Relaxed structures: Pm-3m MgPd(110) on Pnma Pd3B(001)

3 cells of MgPd(110) on 1 of Pd3B(001), with [1-11] along [100]; the film is strained by +0.6% and −1.1% in the plane and +0.5% along its normal. The learned potential PET-MAD placed the film on the substrate, for up to three pairs of terminations. DFT then relaxed up to 6 Å on each side of the interface, with the rest of the substrate held and the rest of the film rigid, and the same atoms of each slab alone.

The interface (10 B, 18 Mg and 48 Pd atoms), relaxed in r2SCAN+rVV10:
76
Lattice="5.4737 0 0 0 7.6083 0 0 0 38.4" pbc="T T F"
Pd 2.971 1.903 7.415
Pd 4.433 4.304 7.418
Pd 4.435 7.111 7.42
B 0.408 5.708 7.492
Pd 1.747 4.311 8.049
Pd 1.749 7.102 8.046
Pd 0.22 1.903 8.212
B 3.281 5.708 8.618
B 2.069 1.9 9.236
Pd 5.231 5.704 9.728
Pd 3.689 0.547 9.837
Pd 3.69 3.254 9.836
Pd 0.966 0.536 10.544
Pd 0.965 3.266 10.544
Pd 2.51 5.704 10.61
B 4.867 1.902 11.069
B 0.604 5.707 11.708
Pd 2.945 1.902 12.149
Pd 4.489 4.346 12.234
Pd 4.489 7.066 12.234
Pd 1.765 4.342 12.946
Pd 1.754 7.067 12.946
Pd 0.203 1.901 13.039
B 3.346 5.714 13.45
B 2.125 1.868 14.104
Pd 5.277 5.685 14.547
Pd 3.689 0.522 14.703
Pd 3.725 3.228 14.683
Pd 0.946 0.527 15.347
Pd 1.013 3.236 15.354
Pd 2.569 5.683 15.428
B 4.82 1.877 15.939
B 0.629 5.798 16.461
Pd 4.567 4.368 17.115
Pd 3.082 1.941 17.198
Pd 4.564 7.132 17.226
Pd 1.762 4.37 17.721
Pd 1.822 7.147 17.686
Pd 0.349 1.976 17.766
B 3.304 5.707 18.004
Mg 3.644 3.341 19.58
Mg 0.037 5.909 19.553
Pd 4.464 0.791 19.862
Mg 1.77 0.928 19.864
Pd 2.762 5.941 20.019
Pd 0.851 3.409 20.074
Pd 4.503 4.675 22.016
Pd 0.85 7.174 22.037
Mg 5.375 2.099 22.091
Pd 2.681 2.154 22.064
Mg 1.774 4.668 22.141
Mg 3.614 7.232 22.126
Mg 1.75 0.869 24.276
Pd 4.489 0.875 24.337
Pd 0.843 3.4 24.319
Mg 3.589 3.416 24.288
Mg 5.4 5.939 24.287
Pd 2.665 5.951 24.329
Pd 2.662 2.143 26.532
Mg 5.399 2.143 26.532
Mg 1.75 4.68 26.532
Pd 4.487 4.68 26.532
Pd 0.838 7.216 26.532
Mg 3.574 7.216 26.532
Mg 1.749 0.877 28.724
Mg 3.573 3.413 28.724
Mg 5.398 5.949 28.724
Pd 4.486 0.877 28.758
Pd 0.837 3.413 28.758
Pd 2.662 5.949 28.758
Pd 2.657 2.151 30.829
Pd 4.481 4.687 30.829
Pd 0.832 7.223 30.829
Mg 5.394 2.153 31.058
Mg 1.745 4.689 31.058
Mg 3.569 7.225 31.058

The strained slab of Pm-3m MgPd(110) alone (18 Mg and 18 Pd atoms), relaxed in r2SCAN+rVV10:
36
Lattice="5.4737 0 0 0 7.6083 0 0 0 25.6" pbc="T T F"
Mg 1.76 0.868 7.069
Mg 3.585 3.404 7.069
Mg 5.41 5.94 7.069
Pd 4.497 0.868 7.375
Pd 0.848 3.404 7.375
Pd 2.673 5.94 7.375
Pd 2.675 2.134 9.406
Pd 4.499 4.67 9.406
Pd 0.85 7.206 9.406
Mg 5.412 2.134 9.48
Mg 1.762 4.67 9.48
Mg 3.587 7.206 9.48
Mg 1.763 0.865 11.652
Pd 4.5 0.865 11.703
Pd 0.851 3.401 11.703
Mg 3.587 3.401 11.652
Pd 2.675 5.937 11.703
Mg 5.412 5.937 11.652
Pd 2.676 2.132 13.907
Mg 5.412 2.132 13.907
Mg 1.763 4.668 13.907
Pd 4.5 4.668 13.907
Pd 0.851 7.205 13.907
Mg 3.588 7.205 13.907
Mg 1.762 0.866 16.099
Pd 4.5 0.866 16.133
Pd 0.851 3.402 16.133
Mg 3.587 3.402 16.099
Pd 2.675 5.938 16.133
Mg 5.412 5.938 16.099
Pd 2.67 2.14 18.203
Pd 4.495 4.676 18.203
Pd 0.846 7.212 18.203
Mg 5.407 2.142 18.433
Mg 1.758 4.678 18.433
Mg 3.583 7.214 18.433
